Relaxed surfaces of Ni3Pt4 (I4/mmm)

Miller indices refer to the conventional cell with roughly a = 2.7 Å, c = 25.4 Å. A slab's termination, or an adsorbate's site, needn't be the most stable one. Unless it was free, the lattice is the bulk crystal's, which may come from another functional.

A (107) slab (15 Ni and 20 Pt atoms, net moment 22.3 μB), relaxed in r2SCAN:
35
Lattice="2.7219 0 0 -1.361 15.8742 0 0 0 23.0949" pbc="T T F"
Ni 1.361 12.165 7.131
Pt 0 14.412 7.132
Pt 0 0.977 7.239
Pt 0 5.451 7.247
Ni 1.361 7.65 7.229
Pt 0 9.945 7.183
Ni 1.361 3.154 7.265
Ni 1.361 10.55 9.287
Pt 0 12.783 9.295
Ni 1.361 1.561 9.368
Pt 0 3.798 9.414
Ni 1.361 6.053 9.355
Pt 0 8.302 9.376
Pt 1.361 15.223 9.487
Pt 0 11.135 11.417
Ni 1.361 4.439 11.547
Pt 0 6.678 11.525
Ni 1.361 8.917 11.512
Pt 0 2.201 11.569
Ni 0 15.836 11.583
Pt 1.361 13.618 11.678
Pt 0 9.53 13.608
Pt 0 0.577 13.719
Ni 1.361 2.826 13.74
Pt 0 5.081 13.681
Ni 1.361 7.318 13.727
Pt 1.361 11.97 13.799
Ni 0 14.203 13.807
Pt 0 3.428 15.848
Ni 1.361 5.725 15.829
Ni 1.361 1.228 15.866
Pt 0 7.902 15.856
Pt 1.361 14.808 15.912
Pt 1.361 10.341 15.963
Ni 0 12.589 15.964

A (001) slab (3 Ni and 4 Pt atoms, net moment 4.5 μB), relaxed in r2SCAN:
7
Lattice="2.7219 0 0 0 2.7219 0 0 0 24.8274" pbc="T T F"
Pt 0 0 7.132
Ni 1.361 1.361 8.841
Pt 0 0 10.636
Ni 1.361 1.361 12.414
Pt 0 0 14.192
Ni 1.361 1.361 15.986
Pt 0 0 17.695

A (105) slab (15 Ni and 20 Pt atoms, net moment 22 μB), relaxed in r2SCAN with the first 13 atoms held:
35
Lattice="2.7219 0 0 -1.361 14.4062 0 0 0 25.8418" pbc="T T F"
Ni 1.361 10.549 10.815
Pt 0 8.335 11.173
Ni 1.361 6.129 11.534
Pt 0 3.946 11.908
Pt 1.361 1.46 12.12
Ni 1.361 13.683 12.494
Pt 0 11.477 12.856
Ni 1.361 9.263 13.214
Pt 0 7.05 13.572
Ni 1.361 4.844 13.934
Pt 0 2.66 14.307
Pt 1.361 0.175 14.52
Ni 1.361 12.397 14.894
Pt 0 6.417 7.193
Pt 1.361 4.007 7.359
Ni 0 1.847 7.693
Pt 0 14.078 8.083
Ni 1.361 11.844 8.454
Pt 0 9.699 8.783
Ni 1.361 7.481 9.099
Pt 0 5.242 9.556
Pt 1.361 2.756 9.752
Ni 0 0.564 10.08
Pt 0 12.762 10.485
Pt 0 10.196 15.219
Ni 1.361 7.996 15.623
Pt 0 5.777 15.927
Ni 1.361 3.512 16.341
Pt 0 1.207 16.765
Pt 0 13.23 16.945
Ni 1.361 11.11 17.253
Pt 0 8.898 17.622
Ni 1.361 6.754 17.954
Pt 0 4.553 18.324
Ni 1.361 2.418 18.508

A (103) slab (12 Ni and 16 Pt atoms, net moment 17.4 μB), relaxed in r2SCAN with the first 12 atoms held:
28
Lattice="2.7219 0 0 -1.361 13.338 0 0 0 25.6735" pbc="T T F"
Ni 0 2.552 10.79
Ni 1.361 8.287 11.204
Pt 1.361 0.447 11.542
Pt 0 6.206 11.965
Ni 1.361 11.672 12.293
Pt 1.361 3.799 12.62
Pt 0 9.558 13.043
Ni 0 1.719 13.381
Ni 1.361 7.453 13.795
Pt 0 12.951 14.134
Pt 0 5.373 14.556
Ni 1.361 10.838 14.884
Ni 1.361 13.167 7.391
Pt 0 11.069 7.914
Ni 1.361 9.009 8.711
Pt 1.361 1.306 8.971
Pt 0 6.965 9.377
Ni 1.361 12.52 9.652
Pt 1.361 4.629 10.014
Pt 0 10.421 10.511
Pt 1.361 2.965 15.176
Pt 0 8.72 15.626
Ni 0 0.915 15.969
Ni 1.361 6.669 16.386
Pt 0 12.142 16.719
Pt 0 4.594 17.125
Pt 1.361 2.333 17.818
Ni 0 0.247 18.307
